Relaxed surfaces of CoAlGe (P21/m)

Miller indices refer to the conventional cell with roughly a = 4.6 Å, b = 4.0 Å, c = 4.9 Å, beta = 108.7°. A slab's termination, or an adsorbate's site, needn't be the most stable one. Unless it was free, the lattice is the bulk crystal's, which may come from another functional.

A (100) slab (4 Al, 4 Co and 4 Ge atoms), relaxed in RPBE:
12
Lattice="4.0584 0 0 0 4.9565 0 0 0 22.0286" pbc="T T F"
Ge 1.015 2.132 7.056
Co 3.044 1.739 8.234
Al 3.044 4.228 8.223
Al 1.015 0.689 9.298
Co 1.015 3.203 9.324
Ge 3.044 2.388 10.49
Ge 1.015 4.094 11.539
Al 3.044 0.836 12.73
Co 3.044 3.279 12.704
Al 1.015 2.254 13.806
Co 1.015 4.743 13.795
Ge 3.044 4.35 14.972

A (100) slab with H added as an adsorbate (8 Al, 8 Co, 8 Ge and 1 H atoms), relaxed in RPBE with the first 14 atoms held:
25
Lattice="4.0584 4.9565 0 -4.0584 4.9565 0 0 0 22.0286" pbc="T T F"
Ge 1.015 2.132 5.806
Ge 1.015 7.089 5.806
Co -1.015 1.739 6.984
Al -1.015 4.228 6.973
Al 3.044 4.228 6.973
Co -1.015 6.696 6.984
Al -3.044 5.646 8.048
Al 1.015 5.646 8.048
Co 1.015 3.203 8.074
Co 1.015 8.16 8.074
Ge -1.015 2.388 9.24
Ge -1.015 7.345 9.24
Ge -3.044 4.094 10.289
Ge 1.015 4.094 10.289
Co -0.994 3.244 11.459
Al -1.042 5.749 11.5
Al 3.071 5.749 11.5
Co -1.036 8.201 11.459
Al 1.015 7.198 12.47
Al 1.015 2.225 12.573
Co -3.044 4.703 12.553
Co 1.015 4.754 12.607
Ge -1.059 4.129 13.744
Ge 3.089 4.129 13.744
H 1.015 5.795 13.759

A (100) slab with H added as an adsorbate (8 Al, 8 Co, 8 Ge and 1 H atoms), relaxed in RPBE with the first 14 atoms held:
25
Lattice="4.0584 4.9565 0 -4.0584 4.9565 0 0 0 22.0286" pbc="T T F"
Ge 1.015 2.132 5.806
Ge 1.015 7.089 5.806
Co -1.015 1.739 6.984
Al -1.015 4.228 6.973
Al 3.044 4.228 6.973
Co -1.015 6.696 6.984
Al -3.044 5.646 8.048
Al 1.015 5.646 8.048
Co 1.015 3.203 8.074
Co 1.015 8.16 8.074
Ge -1.015 2.388 9.24
Ge -1.015 7.345 9.24
Ge -3.044 4.094 10.289
Ge 1.015 4.094 10.289
Al 3.044 5.772 11.435
Co -1.015 8.215 11.442
Co -1.015 3.256 11.487
Al -1.015 5.785 11.535
Al 1.009 2.234 12.551
Co -3.042 4.724 12.554
Co 1.012 4.724 12.554
Al 1.02 7.19 12.551
Ge -1.015 4.246 13.711
Ge 3.044 4.347 13.661
H -1.015 3.765 15.198

A (100) slab with CO added as an adsorbate (8 Al, 1 C, 8 Co, 8 Ge and 1 O atoms), relaxed in RPBE with the first 14 atoms held:
26
Lattice="4.0584 4.9565 0 -4.0584 4.9565 0 0 0 22.0286" pbc="T T F"
Ge 1.015 2.132 5.806
Ge 1.015 7.089 5.806
Co -1.015 1.739 6.984
Al -1.015 4.228 6.973
Al 3.044 4.228 6.973
Co -1.015 6.696 6.984
Al -3.044 5.646 8.048
Al 1.015 5.646 8.048
Co 1.015 3.203 8.074
Co 1.015 8.16 8.074
Ge -1.015 2.388 9.24
Ge -1.015 7.345 9.24
Ge -3.044 4.094 10.289
Ge 1.015 4.094 10.289
Co -0.97 3.219 11.465
Co -1.058 8.175 11.465
Al -1.057 5.712 11.574
Al 3.087 5.712 11.574
Al 1.015 7.182 12.33
Co -3.043 4.67 12.531
Al 1.015 2.201 12.615
Co 1.015 4.76 12.708
Ge -1.167 3.934 13.805
Ge 3.197 3.934 13.805
C 1.016 5.453 14.315
O 1.016 5.954 15.377

A (100) slab (8 Al, 8 Co and 8 Ge atoms), relaxed in RPBE with the first 14 atoms held:
24
Lattice="4.0584 4.9565 0 -4.0584 4.9565 0 0 0 22.0286" pbc="T T F"
Ge 1.015 2.132 5.806
Ge 1.015 7.089 5.806
Co -1.015 1.739 6.984
Al -1.015 4.228 6.973
Al 3.044 4.228 6.973
Co -1.015 6.696 6.984
Al -3.044 5.646 8.048
Al 1.015 5.646 8.048
Co 1.015 3.203 8.074
Co 1.015 8.16 8.074
Ge -1.015 2.388 9.24
Ge -1.015 7.345 9.24
Ge -3.044 4.094 10.289
Ge 1.015 4.094 10.289
Co -1.014 3.276 11.449
Co -1.015 8.233 11.449
Al -1.014 5.79 11.485
Al 3.043 5.79 11.486
Co -3.044 4.738 12.544
Co 1.015 4.738 12.544
Al 1.015 2.252 12.552
Al 1.015 7.209 12.552
Ge -1.015 4.333 13.719
Ge 3.043 4.333 13.719
